Relaxed crystal structures

K2CuO2 (Ibam), relaxed in r2SCAN:
{"group": "Ibam", "cell": {"a": 6.202, "b": 9.8, "c": 5.469}, "sites": [["Cu", "4a", 0, 0, 0.25], ["K", "8j", 0.1246, 0.3426, 0], ["O", "8j", 0.1975, 0.0756, 0]]}
